Relaxed structures from a DFT study of SiH2(NHtBu)2 adsorbed on amorphous Al2O3 with 7.2 OH per nm²

They can include metastable forms and reference structures, such as a clean host or a free molecule. Learned potentials proposed many of the starting structures, and made any amorphous part.

A slab (Al72C8H50N2O122Si), relaxed in r2SCAN+rVV10 with the first 104 atoms held:
255
Lattice="14.9465 0 0 -0.4733 14.8365 0 0 0 36" pbc="T T F"
H 10.179 3.767 5
H 2.469 11.185 5
H 1.038 0.044 5.199
H 8.275 7.462 5.199
H 3.041 3.541 5.731
H 10.277 10.959 5.731
O 0.355 0.411 5.761
O 10.582 3.503 5.829
O 7.592 7.829 5.761
O 2.872 10.921 5.829
H 12.92 3.476 6.071
H 5.21 10.895 6.071
O 3.419 3.941 6.52
O 10.655 11.36 6.52
H 5.532 0.909 6.611
H 12.769 8.327 6.611
O 12.959 4.206 6.703
H 6.51 6.627 6.696
O 5.249 11.624 6.703
H 13.746 14.045 6.696
O 0.907 3.279 6.923
O 9.609 5.759 6.856
O 8.144 10.697 6.923
O 1.899 13.177 6.856
O 2.869 1.349 7.008
O 5.553 1.782 7.013
O 10.105 8.767 7.008
O 12.79 9.2 7.013
O 9.796 0.95 7.106
Al 0.861 1.464 7.097
Al 9.611 2.621 7.104
O 7.967 3.343 7.13
Al 11.228 4.802 7.081
O 2.086 8.368 7.106
Al 8.097 8.883 7.097
Al 1.901 10.039 7.104
O 0.257 10.761 7.13
Al 3.518 12.22 7.081
O 6.423 5.827 7.281
O 13.659 13.245 7.281
Al 8.091 5.105 7.485
Al 0.382 12.523 7.485
Al 4.02 2.601 7.626
O 11.853 6.381 7.639
Al 11.257 10.019 7.626
O 4.143 13.8 7.639
O 14.057 1.818 7.656
O 6.348 9.236 7.656
Al 2.06 4.405 7.78
Al 10.14 7.227 7.85
Al 9.296 11.824 7.78
Al 2.43 14.646 7.85
Al 14.329 3.701 7.858
Al 6.62 11.12 7.858
O 3.364 5.818 8.201
O 10.601 13.236 8.201
Al 6.812 2.434 8.336
O 10.482 3.667 8.326
Al 14.049 9.853 8.336
O 2.772 11.086 8.326
Al 10.332 0.011 8.432
O 1.192 0.202 8.424
Al 2.622 7.429 8.432
O 8.428 7.62 8.424
O 5.396 3.583 8.509
O 0.506 5.039 8.528
Al 5.085 5.312 8.5
O 12.633 11.001 8.509
O 7.743 12.458 8.528
Al 12.322 12.73 8.5
O 2.82 3.28 8.972
O 10.057 10.698 8.972
Al 12.64 7.015 9.114
Al 4.93 14.433 9.114
O 6.635 0.832 9.174
Al 13.199 1.683 9.16
O 8.344 5.219 9.245
O 13.872 8.251 9.174
Al 5.489 9.102 9.16
O 0.634 12.637 9.245
O 11.574 0.961 9.329
O 3.864 8.38 9.329
O 13.266 3.426 9.36
O 5.556 10.844 9.36
O 3.74 0.205 9.503
O 10.977 7.623 9.503
O 8.234 2.634 9.619
O 0.524 10.053 9.619
Al 7.493 6.851 9.739
O 1.411 7.275 9.674
Al -0.216 14.27 9.739
O 8.648 14.694 9.674
Al 9.451 3.925 9.782
Al 1.741 11.344 9.782
O 5.783 6.028 9.955
O 13.02 13.446 9.955
O 13.334 5.786 10.122
O 5.624 13.205 10.122
Al 0.323 5.853 10.183
Al 7.559 13.271 10.183
O 14.385 0.993 10.252
O 6.675 8.411 10.252
Al 7.978 1.094 10.604
Al 0.268 8.512 10.604
Al 2.663 3.535 10.646
Al 9.89 10.979 10.642
Al 12.509 4.327 10.699
Al 4.808 11.749 10.713
O 3.001 11.907 10.943
O 10.703 4.465 10.956
Al 2.934 0.388 11.087
Al 11.049 0.924 11.08
Al 10.178 7.835 11.087
Al 3.338 8.336 11.077
O 1.126 4.369 11.189
O 8.62 6.933 11.218
O 8.361 11.809 11.205
O 0.903 14.347 11.206
O 4 4.326 11.51
O 11.242 11.763 11.491
O 9.549 1.71 11.558
O 2.832 2.077 11.579
O 0.142 6.92 11.619
O 1.845 9.12 11.568
O 4.657 9.453 11.648
O 10.066 9.524 11.576
O 7.386 14.336 11.624
O 12.361 2.057 11.657
Al 5.181 5.742 11.685
Al 12.424 13.172 11.688
O 6.609 1.675 11.759
O 13.887 9.122 11.779
Al 13.95 1.246 11.897
Al 6.251 8.652 11.897
O 3.717 6.91 12.051
O 10.966 14.346 12.059
O 11.384 7.208 12.179
O 3.63 14.538 12.211
O 6.634 4.754 12.329
O 13.9 12.198 12.324
O 12.697 4.534 12.512
O 6.224 7.059 12.53
O 5.021 11.957 12.515
O 13.466 14.492 12.534
Al 7.811 6.285 12.713
Al 0.111 13.715 12.707
Al 5.411 0.744 12.783
Al 6.63 3.087 12.826
Al 10.829 4.857 12.81
Al 12.661 8.223 12.781
Al 13.905 10.541 12.84
Al 3.221 12.399 12.811
Al 0.676 3.857 12.868
O 6.808 9.915 12.941
Al 7.896 11.29 12.89
O 14.487 2.514 12.969
Al 10.91 10.854 13.03
Al 3.67 3.427 13.057
Al 9.476 2.049 13.302
O 9.1 5.157 13.345
Al 0.337 6.899 13.323
Al 1.797 9.511 13.306
Al 7.565 14.278 13.326
Al 4.833 10.252 13.389
O 1.445 12.642 13.37
O 5.046 2.424 13.502
Al 12.555 2.802 13.462
O 10.792 3.168 13.536
O 12.308 9.889 13.5
O 3.088 10.659 13.515
H 8.678 4.249 13.657
H 1.053 11.726 13.664
O 8.064 2.91 13.794
O 2.045 3.134 13.784
O 0.106 5.219 13.803
O 0.388 10.374 13.806
O 9.297 10.562 13.776
O 1.308 0.073 13.906
O 9.508 0.328 13.854
O 3.958 5.087 13.914
Al 3.501 6.995 13.914
O 13.62 7.23 13.922
O 8.547 7.46 13.938
O 1.784 7.771 13.878
O 11.222 12.51 13.893
O 7.37 12.628 13.895
Al 10.745 14.4 13.93
O 5.924 14.658 13.934
Al 13.159 5.451 14.085
O 4.565 8.533 14.129
O 12.323 1.108 14.177
O 11.38 5.756 14.333
O 3.699 13.2 14.433
Al 5.503 12.909 14.477
Al 1.493 1.657 14.64
Al 8.772 9.074 14.621
O 13.105 3.812 14.942
H 4.002 5.054 14.887
Al 9.865 6.53 14.862
O 5.433 11.076 14.905
H 11.325 12.437 14.857
Al 2.124 13.949 14.861
H 12.845 0.926 14.967
H 4.739 8.515 15.079
O 10.283 8.312 15.324
H 6.24 10.638 15.266
O 2.976 0.901 15.382
H 13.901 3.418 15.354
O 3.59 6.734 15.695
O 10.827 14.067 15.684
H 7.817 0.469 15.765
O 0.283 2.184 15.777
O 7.633 9.677 15.794
H 10.909 8.629 15.973
H 3.553 1.181 16.091
H 5.526 0.756 16.207
H 2.847 7.027 16.221
O 9.197 5.875 16.303
O 1.413 13.347 16.309
H 10.537 14.743 16.296
H 9.364 4.962 16.53
H 7.28 9.09 16.466
H 3.492 11.511 16.467
H 1.363 12.405 16.468
H 6.663 12.413 16.532
H 8.295 14.008 16.516
H 0.197 1.699 16.599
N 5.838 13.02 16.554
C 7.559 14.796 16.7
H 3.342 9.15 17.244
C 5.665 0.474 17.253
H 5.566 8.008 17.34
C 6.284 14.25 17.333
H 8.486 0.693 17.37
Si 4.556 11.986 17.35
H 4.725 0.115 17.678
H 5.978 1.362 17.806
N 5.419 10.668 18.032
C 3.413 9.294 18.325
H 6.366 10.858 18.336
H 3.91 12.89 18.339
C 5.684 8.266 18.396
H 6.744 8.428 18.614
H 2.783 10.143 18.604
H 3.012 8.406 18.817
C 4.862 9.508 18.751
H 7.416 13.147 18.819
C 6.598 13.873 18.783
H 5.358 7.4 18.975
H 5.737 13.458 19.307
H 6.924 14.76 19.328
C 4.926 9.755 20.262
H 4.352 10.646 20.525
H 5.96 9.908 20.58
H 4.524 8.905 20.819

The free adsorbate (C8H22N2Si), relaxed in r2SCAN+rVV10:
33
C8H22N2Si
Si -0.054 0.368 0.454
H -0.304 1.838 0.41
H 0.038 0.017 1.901
C -3.382 -1.76 -0.619
C -2.506 -1.109 0.447
C -2.159 -2.145 1.518
C -3.262 0.062 1.086
N -1.269 -0.646 -0.208
H -4.304 -2.144 -0.179
H -3.654 -1.035 -1.391
H -2.854 -2.59 -1.092
H -1.514 -1.713 2.284
H -3.065 -2.512 2.005
H -1.636 -2.99 1.068
H -4.187 -0.276 1.559
H -3.51 0.813 0.333
H -2.65 0.541 1.855
H -1.368 -0.582 -1.212
C 3.063 1.373 0.742
C 2.527 0.961 -0.633
C 3.599 0.177 -1.385
C 2.157 2.209 -1.438
N 1.343 0.091 -0.503
H 2.308 1.938 1.295
H 3.325 0.491 1.33
H 3.95 2.004 0.648
H 3.889 -0.716 -0.824
H 3.229 -0.134 -2.364
H 4.491 0.787 -1.532
H 1.376 2.78 -0.935
H 1.789 1.924 -2.425
H 3.026 2.858 -1.561
H 1.569 -0.884 -0.638
